Relaxed surfaces of BiTe2Mg2 (P-3m1)

Miller indices refer to the conventional cell with roughly a = 4.5 Å, c = 19.0 Å. A slab's termination, or an adsorbate's site, needn't be the most stable one. Unless it was free, the lattice is the bulk crystal's, which may come from another functional.

A (0001) slab (2 Bi, 4 Mg and 4 Te atoms), relaxed in r2SCAN+rVV10:
10
Lattice="4.5947 0 0 -2.2973 3.9791 0 0 0 29.4791" pbc="T T F"
Te 0 2.653 7.242
Mg 0 0 8.04
Mg 0 2.653 10.141
Te 0 0 10.941
Bi 2.297 1.326 13.949
Bi 0 2.653 15.53
Te 0 0 18.538
Mg 2.297 1.326 19.338
Mg 0 0 21.439
Te 2.297 1.326 22.237
